Relaxed point defects in LaB3O6 (C2/c)

Each is one defect in a periodic cell, named by the atoms that it adds and removes. Nearby atoms may have rearranged, and its site needn't be the most stable one. Unless it was free, the lattice is the bulk crystal's, which may come from another functional.

F in place of one O atom (B24FLa8O47, charge -3), loosely relaxed in r2SCAN:
80
Lattice="-9.9432 0 0.0138 3.9215 -8.177 -5.202 -3.9215 -8.177 5.202" pbc="T T T"
B 0.848 -8.74 -4.749
La -6.88 -6.525 -3.881
B -7.07 -9.937 -3.777
O -5.985 -9.02 -3.809
O 1.584 -9.188 -3.644
O -4.733 -7.211 -2.925
O 1.002 -5.672 -2.667
O -0.139 -11.591 -2.586
O -7.049 -10.874 -2.643
O -1.781 -6.453 -2.563
O -0.95 -8.711 -2.487
B -5.231 -8.479 -2.466
O -6.061 -4.787 -2.461
O -4.099 -9.498 -2.383
B -6.157 -11.735 -2.034
B -0.937 -7.439 -2.047
B -6.435 -3.63 -1.762
O -7.627 -7.349 -1.651
O -2.848 -11.305 -1.524
La -3.941 -13.946 -1.373
O -2.862 -3.114 -1.426
B -4.034 -10.353 -1.28
B -8.565 -6.284 -1.305
La -4.029 -5.681 -1.348
B -4.098 -2.272 -1.26
La -8.946 -9.719 -1.233
O -5.206 -11.26 -1.111
B -6.379 -8.017 -0.959
O -0.03 -7.073 -0.999
O -5.244 -3.103 -0.995
O -7.464 -3.789 -0.626
B -1.964 -11.687 -0.47
B -1.999 -3.442 -0.352
O -2.878 -15.7 -0.056
O -8.883 -13.72 -0.12
O -1.973 -12.976 -0.138
O -6.945 -9.017 -0.076
O -2.837 -7.508 -0.065
O -5.717 -6.912 -0.095
B -8.063 -5.057 -0.094
O -7.026 -0.776 -0.057
O -3.873 -9.731 0.043
O -4.008 -1.464 -0.03
O -7.995 -11.517 0.054
O -1.173 -10.71 0.1
O -2.106 -4.674 0.142
O -1.121 -2.451 0.077
O -5.987 -14.979 0.163
B -7.99 -12.802 0.389
B -3.006 -8.727 0.452
F -9.337 -4.555 0.514
O -4.66 -13.238 1.015
B -6.007 -6.124 1.082
O -7.298 -5.465 1.127
O -4.911 -5.014 1.123
O -9.795 -9.148 1.174
B -5.87 -14.079 1.294
La -5.999 -10.614 1.283
La -0.998 -6.434 1.31
O -7.045 -13.166 1.379
B -1.051 -10.014 1.388
La -5.95 -2.366 1.355
O -2.208 -9.058 1.571
B -3.83 -12.902 2.137
B -4.01 -4.672 2.146
B -8.932 -8.761 2.207
O -5.887 -6.771 2.444
O -10.985 -10.733 2.628
O -9.017 -7.497 2.629
O -3.097 -5.644 2.597
O -4.022 -11.687 2.67
O -8.051 -9.701 2.693
O -4.899 -8.947 2.664
B -5.002 -7.659 3.013
O -10.087 -4.892 3.014
O -11.697 -7.211 3.771
La -2.978 -9.912 3.948
B -2.955 -6.35 3.869
O -4.133 -7.239 4.053
B -10.855 -7.654 4.822

F in place of one O atom (B24FLa8O47, atomic moments summing to 0.5 μB), loosely relaxed in r2SCAN:
80
Lattice="-9.9432 0 0.0138 3.9215 -8.177 -5.202 -3.9215 -8.177 5.202" pbc="T T T"
B 0.875 -8.764 -4.797
O -5.801 -9.106 -4.05
B -6.99 -9.989 -3.885
La 2.875 -6.612 -3.943
O 1.767 -9.085 -3.733
B -4.934 -8.699 -3.002
O -6.934 -10.75 -2.661
O -0.977 -8.865 -2.615
O -5.045 -7.428 -2.605
O -1.936 -6.636 -2.626
O 0.866 -5.648 -2.586
O -0.043 -11.591 -2.542
O -4.032 -9.627 -2.51
F -6.139 -4.77 -2.506
B -6.068 -11.711 -2.153
B -1.062 -7.611 -2.165
B -6.4 -3.476 -1.732
O -2.784 -11.311 -1.461
O -7.769 -7.203 -1.463
O -2.778 -3.185 -1.492
La -4.008 -13.876 -1.342
B -3.974 -10.421 -1.297
La -8.964 -9.804 -1.274
B -8.967 -6.325 -1.278
La -3.945 -5.723 -1.268
B -3.986 -2.321 -1.311
O -5.155 -11.305 -1.148
O -0.196 -7.247 -1.106
O -5.129 -3.222 -1.106
O -7.392 -3.7 -0.691
B -1.933 -11.699 -0.394
B -6.891 -7.577 -0.42
B -1.923 -3.518 -0.415
O -8.92 -5.535 -0.076
O -2.985 -15.684 -0.044
O -8.921 -13.78 -0.027
O -2.039 -12.959 0.038
O -7.9 -11.582 -0.018
O -3.892 -9.708 -0.031
O -6.97 -8.837 0.015
O -2.95 -7.477 -0.019
O -6.007 -6.615 0.04
O -1.067 -2.53 0.041
O -3.887 -1.58 -0.048
O -6.976 -0.765 0.019
O -6.06 -14.877 0.098
O -1.051 -10.753 0.095
O -2.008 -4.763 0.055
B -8.003 -4.516 0.344
B -8.013 -12.835 0.423
B -3.023 -8.733 0.432
O -4.801 -13.197 1.107
O -9.711 -9.121 1.145
O -4.726 -5.01 1.127
B -5.975 -14.098 1.313
La -5.942 -10.617 1.299
B -10.9 -9.992 1.346
La -10.886 -6.532 1.327
B -5.952 -5.853 1.279
O -7.106 -4.939 1.43
La -5.933 -2.489 1.354
O -7.174 -13.222 1.498
O -2.143 -9.077 1.478
B -3.916 -12.845 2.157
B -8.85 -8.753 2.202
B -3.875 -4.664 2.203
O -5.887 -6.621 2.523
O -3.98 -11.591 2.608
O -10.874 -10.69 2.597
O -4.9 -8.845 2.563
O -8.934 -7.492 2.631
O -7.98 -9.718 2.674
O -3.023 -5.647 2.672
O -10.008 -4.836 2.761
B -5.017 -7.591 3.003
O -11.75 -7.293 3.797
La -2.947 -9.844 3.898
B -2.968 -6.374 3.927
O -4.185 -7.222 4.092
B -10.851 -7.663 4.823

F in place of one O atom (B24FLa8O47, charge +1), loosely relaxed in r2SCAN:
80
Lattice="-9.9432 0 0.0138 3.9215 -8.177 -5.202 -3.9215 -8.177 5.202" pbc="T T T"
B 0.887 -8.758 -4.804
O -5.776 -9.116 -4.089
La 2.874 -6.622 -3.954
B -6.976 -9.989 -3.898
O 1.786 -9.094 -3.758
B -4.925 -8.727 -3.018
O -0.011 -11.564 -2.568
O -6.902 -10.714 -2.647
O -4.046 -9.698 -2.551
O -0.953 -8.847 -2.603
O -5.039 -7.469 -2.581
O -1.956 -6.643 -2.626
O 0.865 -5.652 -2.586
F -6.225 -4.762 -2.419
B -6.052 -11.695 -2.161
B -1.07 -7.597 -2.156
B -6.424 -3.445 -1.709
O -2.77 -11.322 -1.458
O -7.783 -7.251 -1.486
O -2.794 -3.185 -1.461
La -4.029 -13.887 -1.298
B -3.969 -10.446 -1.3
La -8.946 -9.809 -1.256
B 0.97 -6.368 -1.332
La -3.946 -5.724 -1.261
B -3.997 -2.315 -1.299
O -5.156 -11.329 -1.129
O -0.214 -7.22 -1.093
O -5.164 -3.202 -1.077
O -7.445 -3.673 -0.601
B -1.935 -11.71 -0.376
B -6.904 -7.586 -0.42
B -1.912 -3.538 -0.411
O -3.9 -9.699 -0.058
O -8.83 -5.579 -0.093
O -2.974 -15.675 -0.044
O -8.932 -13.784 -0.02
O -7.882 -11.599 -0.039
O -6.964 -8.834 0.038
O -2.963 -7.468 -0.019
O -6.07 -6.568 0.036
O -1.989 -4.793 0.037
O -1.021 -2.576 0.049
O -3.894 -1.562 -0.046
O -6.982 -0.754 0.014
O -6.071 -14.856 0.097
O -2.051 -12.971 0.052
O -1.05 -10.771 0.122
B -7.803 -4.743 0.206
B -8.017 -12.841 0.425
B -3.036 -8.729 0.414
O -4.819 -13.186 1.13
O -4.729 -5.011 1.143
O -9.725 -9.128 1.163
B -5.989 -14.09 1.324
La -5.962 -10.625 1.303
La -10.908 -6.558 1.346
B -5.934 -5.845 1.3
B -10.914 -9.993 1.358
O -7.122 -4.895 1.415
La -5.856 -2.428 1.362
O -7.197 -13.224 1.514
O -2.164 -9.076 1.469
B -3.917 -12.836 2.165
B -8.858 -8.755 2.216
B -3.86 -4.646 2.203
O -4.929 -8.821 2.544
O -5.915 -6.601 2.526
O -3.967 -11.58 2.611
O -10.916 -10.673 2.636
O -8.941 -7.492 2.641
O -9.928 -4.786 2.63
O -7.991 -9.727 2.681
O -3.008 -5.623 2.68
B -5.041 -7.572 2.998
La -2.99 -9.734 3.831
O -11.749 -7.278 3.789
B -2.969 -6.36 3.925
O -4.187 -7.218 4.072
B -10.851 -7.654 4.822

F in place of one O atom (B24FLa8O47, charge -1), loosely relaxed in r2SCAN:
80
Lattice="-9.9432 0 0.0138 3.9215 -8.177 -5.202 -3.9215 -8.177 5.202" pbc="T T T"
B 0.942 -8.731 -4.72
O -5.781 -9.15 -4.078
B -6.982 -10 -3.862
La -7.001 -6.557 -3.878
O 1.824 -9.056 -3.664
B -4.919 -8.781 -3.018
O -0.026 -11.593 -2.565
O -6.916 -10.76 -2.64
O -4.052 -9.756 -2.558
O -1.012 -8.867 -2.613
O -5.007 -7.536 -2.572
O -1.957 -6.638 -2.646
O 0.89 -5.617 -2.551
F -5.869 -5.039 -2.627
B -6.056 -11.737 -2.172
B -1.089 -7.609 -2.176
O -2.816 -11.391 -1.5
O -7.784 -7.228 -1.457
O -2.802 -3.257 -1.424
La -4.04 -13.999 -1.33
B -3.991 -10.5 -1.315
B 0.976 -6.351 -1.302
La -4.016 -5.682 -1.325
B -3.844 -2.217 -1.289
La -8.967 -9.794 -1.223
O -5.183 -2.917 -1.186
O -5.179 -11.373 -1.128
O -0.21 -7.243 -1.131
B -1.963 -11.74 -0.427
B -6.876 -7.618 -0.446
B -1.923 -3.574 -0.363
O -8.89 -13.798 -0.052
O -3.905 -9.738 -0.084
O -6.893 -8.899 -0.092
O -3.01 -7.478 -0.109
O -8.894 -5.601 -0.053
O -2.959 -15.655 0.035
O -2.024 -12.991 0.017
O -7.94 -11.58 -0.008
O -1.129 -10.742 0.032
O -3.767 -1.57 0.019
O -6.976 -0.731 0.014
O -6.07 -14.844 0.08
O -6.023 -6.648 0.054
O -1.974 -4.822 0.082
O -7.979 -3.363 0.053
O -1.092 -2.553 0.074
B -8.02 -12.835 0.427
B -3.072 -8.722 0.354
B -8.028 -4.636 0.43
O -4.773 -13.218 1.116
O -9.731 -9.159 1.097
O -4.767 -4.993 1.111
B -1.027 -9.953 1.243
B -5.966 -14.084 1.307
La -5.975 -10.612 1.302
La -10.876 -6.643 1.334
B -5.956 -5.896 1.287
La -5.93 -2.482 1.3
O -2.193 -9.032 1.408
O -7.15 -13.199 1.48
O -7.141 -5.027 1.465
B -3.909 -12.838 2.169
B -3.886 -4.666 2.182
O -10.97 -10.733 2.518
B -9.069 -8.935 2.514
O -4.85 -8.836 2.521
O -5.854 -6.633 2.534
O -4.004 -11.583 2.61
O -3.053 -5.669 2.647
O -9.921 -4.819 2.601
O -7.693 -9.576 2.717
O -9.059 -7.522 2.726
B -4.985 -7.602 2.998
B -9.872 -10.268 3.205
O -11.739 -7.286 3.759
La -2.987 -9.828 3.895
B -2.961 -6.384 3.908
O -4.162 -7.252 4.098
B -10.833 -7.643 4.784
